Computed properties of CdPbBr6 (R-3)

This crystal was derived from CdSiF6 (R-3; itself a constructed crystal) by replacing F by Br, then replacing Si by Pb.

r2SCAN: meta-GGA DFT (our DFT code), gave the structure
HSE06: hybrid DFT (our DFT code), relaxed for itself
PBEsol: plane-wave DFT (our DFT code), relaxed for itself

Computing times, on virtual CPUs of a shared AMD EPYC server
Method | k-points | One run
r2SCAN (our DFT code) | 5×5×5 | 40 s on 1 CPU
PBEsol (our DFT code) | 5×5×5 | 23 s on 1 CPU
r2SCAN+rVV10 (our DFT code) | 5×5×5 | 22 s on 1 CPU
DD-r2SCANH (VASP) | 3×3×3 | not given
HSE06 (our DFT code) | 3×3×3 | 34 s on 1 CPU
One run is the wall time to compute the 8-atom cell from scratch, at fixed geometry with those k-points, plus any analysis of its bands, orbitals and charges, which differs between methods. One run of DD-r2SCANH (VASP) leaves out the run for its permittivity. Semilocal runs correct the energies, forces and stresses of HSE06 (our DFT code) for a coarse k-mesh, and a single run's time leaves them out.

Spin-orbit coupling is left out of the properties listed below, though the crystal holds Pb. The formation energy's elemental references include the Br2 molecule. The HSE06 k-mesh is coarse, which can put its gap about 0.05 eV off.

The crystal is trigonal (R-3). Its primitive cell in fractional coordinates:
a, b, c = 7.38, 7.38, 7.38 Å; α, β, γ = 54.95°, 54.95°, 54.95°
Br 0.7446 0.0808 0.4232
Br 0.2554 0.9192 0.5768
Br 0.0808 0.4232 0.7446
Br 0.9192 0.5768 0.2554
Br 0.4232 0.7446 0.0808
Br 0.5768 0.2554 0.9192
Pb 0.5 0.5 0.5
Cd 0 0 0

Cd has 6 Br at 2.78 Å; Pb has 6 Br at 2.75 Å.

Property | Method and value
Band gap (eV) | r2SCAN gives 0.52, HSE06 gives 1.16, PBEsol gives 0.24
Formation energy (eV/atom) | r2SCAN gives −0.804, HSE06 gives −0.648, PBEsol gives −0.677
Volume per atom (Å³) | r2SCAN gives 31.35, HSE06 gives 31.86, PBEsol gives 30.17
Bulk modulus (GPa) | HSE06 gives 17, PBEsol gives 20
Harmonic-mean electron mass (m_e) | r2SCAN gives 0.303, HSE06 gives 0.389
Harmonic-mean hole mass (m_e) | r2SCAN gives 0.62, HSE06 gives 0.76

In r2SCAN the gap is direct; the valence edge is mainly Br p; the conduction edge is mainly Br p and Pb s. BEEF-vdW in the program VASP disagrees on the volume per atom, giving 34.23 Å³.

At 0 K, PBEsol finds no imaginary vibration at the zone centre.